Relaxed structures from a DFT study of GeH4 adsorbed on a free monolayer of MoS2

They can include metastable forms and reference structures, such as a clean host or a free molecule. Learned potentials proposed many of the starting structures, and made any amorphous part.

A slab (GeH4Mo16S32), relaxed in r2SCAN+rVV10 with the first atom held:
53
Lattice="12.6927 0 0 -6.3464 10.9922 0 0 0 20" pbc="T T F"
S 1.587 0.916 5
S 4.761 0.916 5.002
S 7.934 0.916 5.003
S 11.105 0.916 5.002
S 0 3.666 5.002
S 3.174 3.666 5.002
S 6.347 3.665 5.004
S 9.52 3.665 5.004
S -1.586 6.413 5.004
S 1.587 6.413 5.004
S 4.76 6.412 5.004
S 7.934 6.412 5.004
S -3.172 9.16 5.003
S 0 9.16 5.004
S 3.173 9.16 5.004
S 6.346 9.16 5.002
Mo -0.001 1.833 6.555
Mo 3.175 1.833 6.555
Mo 6.347 1.832 6.558
Mo 9.52 1.832 6.559
Mo -1.586 4.58 6.559
Mo 1.587 4.58 6.559
Mo 4.76 4.58 6.559
Mo 7.933 4.58 6.559
Mo -3.173 7.329 6.559
Mo 0 7.328 6.56
Mo 3.174 7.328 6.559
Mo 6.347 7.328 6.558
Mo -4.76 10.075 6.556
Mo -1.587 10.077 6.558
Mo 1.587 10.077 6.559
Mo 4.76 10.077 6.558
S 1.586 0.917 8.103
S 4.76 0.917 8.113
S 7.933 0.917 8.114
S 11.108 0.916 8.114
S 0 3.663 8.114
S 3.173 3.662 8.114
S 6.347 3.664 8.114
S 9.52 3.664 8.115
S -1.587 6.412 8.115
S 1.587 6.412 8.115
S 4.76 6.412 8.114
S 7.933 6.413 8.115
S -3.174 9.162 8.115
S 0 9.161 8.114
S 3.174 9.161 8.114
S 6.346 9.161 8.113
H -5.002 10.176 10.941
H 3.132 0.901 11.059
H 0.752 1.568 11.305
Ge 1.775 0.483 11.607
H 1.874 0.276 13.112

A slab (GeH4Mo16S32), relaxed in r2SCAN+rVV10 with the first atom held:
53
Lattice="12.6927 0 0 -6.3464 10.9922 0 0 0 20" pbc="T T F"
S 1.587 0.916 5
S 4.759 0.917 5.002
S 7.932 0.917 5.001
S 11.104 0.916 4.999
S -0.001 3.665 4.996
S 3.174 3.664 4.999
S 6.346 3.665 5.001
S 9.517 3.665 4.999
S -1.588 6.415 4.999
S 1.586 6.415 4.999
S 4.76 6.414 5.001
S 7.932 6.414 5.001
S -3.174 9.162 5.002
S -0.001 9.162 5.001
S 3.172 9.161 5.001
S 6.346 9.161 5.001
Mo -0.001 1.832 6.553
Mo 3.172 1.833 6.556
Mo 6.346 1.833 6.557
Mo 9.519 1.833 6.555
Mo -1.589 4.582 6.551
Mo 1.587 4.582 6.552
Mo 4.759 4.581 6.556
Mo 7.933 4.581 6.556
Mo -3.174 7.33 6.556
Mo -0.001 7.329 6.556
Mo 3.172 7.329 6.556
Mo 6.346 7.33 6.557
Mo -4.761 10.078 6.557
Mo -1.587 10.077 6.557
Mo 1.586 10.077 6.557
Mo 4.759 10.077 6.556
S 1.584 0.919 8.112
S 4.759 0.918 8.112
S 7.933 0.918 8.111
S 11.106 0.918 8.11
S -0.001 3.666 8.099
S 3.172 3.666 8.11
S 6.346 3.666 8.112
S 9.521 3.666 8.111
S -1.587 6.412 8.111
S 1.585 6.411 8.111
S 4.759 6.413 8.112
S 7.933 6.413 8.112
S -3.174 9.161 8.112
S -0.001 9.161 8.112
S 3.173 9.161 8.112
S 6.345 9.162 8.112
H -0.481 2.144 11
H 1.444 3.708 11.113
H -0.876 4.587 11.2
Ge 0.033 3.439 11.615
H 0.043 3.316 13.132

A slab (GeH4Mo16S32), relaxed in r2SCAN+rVV10 with the first atom held:
53
Lattice="12.6927 0 0 -6.3464 10.9922 0 0 0 20" pbc="T T F"
S 1.587 0.916 5
S 4.76 0.917 5
S 7.933 0.916 5
S 11.106 0.917 5
S 0 3.664 5.001
S 3.173 3.664 5
S 6.347 3.664 5
S 9.52 3.664 5.001
S -1.587 6.412 5.001
S 1.587 6.412 5.001
S 4.76 6.412 5
S 7.933 6.412 5.001
S -3.172 9.159 4.999
S 0.001 9.16 5
S 3.173 9.16 4.999
S 6.347 9.159 4.999
Mo 0 1.831 6.556
Mo 3.173 1.832 6.556
Mo 6.347 1.832 6.556
Mo 9.52 1.832 6.556
Mo -1.586 4.58 6.557
Mo 1.587 4.58 6.556
Mo 4.76 4.58 6.555
Mo 7.933 4.58 6.556
Mo -3.173 7.328 6.556
Mo 0 7.328 6.556
Mo 3.174 7.328 6.555
Mo 6.346 7.327 6.556
Mo -4.758 10.076 6.554
Mo -1.585 10.076 6.554
Mo 1.587 10.076 6.555
Mo 4.759 10.077 6.553
S 1.587 0.915 8.112
S 4.76 0.915 8.111
S 7.933 0.916 8.111
S 11.106 0.915 8.111
S 0 3.663 8.111
S 3.174 3.664 8.111
S 6.346 3.664 8.111
S 9.519 3.664 8.112
S -1.587 6.413 8.112
S 1.587 6.412 8.111
S 4.759 6.411 8.11
S 7.933 6.412 8.112
S -3.171 9.162 8.109
S 0 9.161 8.111
S 3.174 9.16 8.111
S 6.346 9.162 8.105
H 5.975 7.413 10.93
H -4.524 8.57 10.96
H 6.096 9.828 11.498
Ge 6.802 8.486 11.623
H 6.969 8.13 13.094
